Relaxed surfaces of Fe2SiO4 (Fddd)

Miller indices refer to the conventional cell with roughly a = 5.8 Å, b = 11.0 Å, c = 9.3 Å. A slab's termination, or an adsorbate's site, needn't be the most stable one. Unless it was free, the lattice is the bulk crystal's, which may come from another functional.

A (111) slab (12 Fe, 24 O and 6 Si atoms), relaxed in r2SCAN:
42
Lattice="5.5942 0 0 -1.4735 6.0059 0 0 0 26.9086" pbc="T T F"
Fe 3.204 5.097 7.509
O 1.294 5.943 7.735
O 1.886 3.527 7.826
O -0.797 4.087 7.808
O -0.064 0.785 8.014
Fe 1.905 1.622 8.144
Si 0.674 4.527 8.291
Si 5.163 1.113 9.568
O 3.863 2.08 9.775
O 0.543 4.641 9.941
Fe 4.097 4.007 10.031
O 0.992 1.731 10.112
O 3.274 5.793 10.438
Fe 2.663 0.456 10.809
Fe 0.843 3.186 11.546
O 4.197 4.05 12.177
O 2.496 1.924 12.312
O 1.395 5.004 12.423
O -0.403 1.789 12.785
Fe 3.403 5.781 12.79
Si 3.823 2.666 12.934
Si 0.9 5.239 13.967
O 1.005 0.111 14.117
Fe 1.32 2.126 14.113
O 3.327 2.901 14.478
O 2.228 5.98 14.589
O 0.524 3.856 14.724
Fe 3.883 4.72 15.355
Fe 3.532 1.443 16.092
O 1.447 2.115 16.463
O 5.203 0.172 16.789
Fe 0.625 3.901 16.872
O 4.179 3.266 16.959
O 0.858 5.828 17.125
Si 1.032 0.789 17.333
Si 4.047 3.381 18.61
Fe 4.292 0.28 18.759
O 0.665 1.117 18.887
O -0.076 3.821 19.092
O 2.836 4.381 19.075
O 3.427 1.964 19.165
Fe 1.517 2.811 19.392

A (101) slab (20 Fe, 40 O and 10 Si atoms), relaxed in r2SCAN:
70
Lattice="5.5942 0 0 0 10.9543 0 0 0 26.9092" pbc="T T F"
O 2.687 2.242 7.182
O 5.484 3.234 7.182
Fe 4.588 1.471 7.39
Fe 1.791 4.005 7.39
O 0.589 0.706 8.093
O 3.387 4.77 8.093
O 3.282 0.123 8.344
Si 2.088 1.23 8.319
Si 4.886 4.245 8.319
O 0.485 5.352 8.344
Fe 0.667 6.834 9.567
Fe 3.464 9.596 9.567
O 2.019 2.009 9.81
O 4.816 3.467 9.81
O 4.224 7.867 9.797
O 1.427 8.562 9.797
Fe 5.514 1.514 10.15
Fe 2.717 3.961 10.149
O 2.513 5.836 10.513
O 5.31 10.594 10.513
Si 3.698 6.85 10.939
Si 0.901 9.58 10.939
O 5.119 6.06 11.272
O 2.322 10.369 11.273
Fe 2.696 1.308 11.662
Fe 5.492 4.168 11.662
O 0.039 2.308 12.157
O 2.836 3.167 12.157
O 3.164 7.619 12.309
O 0.367 8.811 12.309
Fe 1.003 6.931 12.653
Fe 3.8 9.498 12.653
O 3.954 0.475 13.046
O 1.157 5 13.047
Si 5.232 1.41 13.455
Si 2.435 4.066 13.455
O 0.916 0.475 13.863
O 3.713 5 13.862
Fe 3.867 6.931 14.256
Fe 1.07 9.498 14.256
O 1.706 7.619 14.6
O 4.503 8.811 14.6
O 4.831 2.308 14.752
O 2.034 3.167 14.752
Fe 2.174 1.308 15.247
Fe 4.972 4.168 15.247
O 5.345 6.06 15.637
O 2.548 10.369 15.636
Si 1.172 6.85 15.97
Si 3.969 9.58 15.97
O 2.357 5.836 16.396
O 5.154 10.594 16.396
Fe 4.95 1.514 16.76
Fe 2.153 3.961 16.76
O 2.851 2.009 17.1
O 0.054 3.467 17.099
O 0.646 7.867 17.112
O 3.443 8.562 17.112
Fe 4.203 6.834 17.343
Fe 1.406 9.596 17.343
O 1.588 0.123 18.566
Si 2.782 1.23 18.59
Si 5.579 4.245 18.59
O 4.385 5.352 18.565
O 4.281 0.706 18.816
O 1.483 4.77 18.817
Fe 0.282 1.471 19.519
Fe 3.079 4.005 19.519
O 2.183 2.242 19.727
O 4.98 3.234 19.727

A (001) slab (12 Fe, 24 O and 6 Si atoms), relaxed in r2SCAN:
42
Lattice="5.7421 0 0 -2.8711 5.4771 0 0 0 28.1966" pbc="T T F"
O 1.449 0.258 7.207
O -0.014 2.48 7.207
Fe -0.718 4.108 7.586
Si 0.718 1.369 8.074
Fe 2.153 4.108 9.123
O -0.308 0.616 9.178
O 1.743 2.123 9.178
O -1.752 3.366 9.477
O 0.316 4.85 9.477
Fe 3.589 1.369 10.066
Si -0.718 4.108 10.494
Fe 0.718 1.369 10.92
O 0.077 3.132 11.525
O -1.512 5.084 11.525
O 4.418 0.428 11.904
O 2.759 2.311 11.904
Fe 2.153 4.108 12.454
Si 3.589 1.369 12.95
Fe -0.718 4.108 13.349
O 2.612 0.558 13.981
O 4.565 2.181 13.981
O 1.177 3.296 14.217
O 3.13 4.919 14.217
Fe 0.718 1.369 14.848
Si 2.153 4.108 15.248
Fe 3.589 1.369 15.743
O 2.983 3.166 16.294
O 1.324 5.05 16.294
O 1.512 0.393 16.672
O -0.077 2.345 16.672
Fe -0.718 4.108 17.277
Si 0.718 1.369 17.703
Fe 2.153 4.108 18.132
O -0.316 0.627 18.721
O 1.752 2.111 18.721
O -1.743 3.354 19.02
O 0.308 4.861 19.02
Fe 3.589 1.369 19.074
Si -0.718 4.108 20.123
Fe 0.718 1.369 20.611
O 0.014 2.997 20.99
O -1.449 5.219 20.99
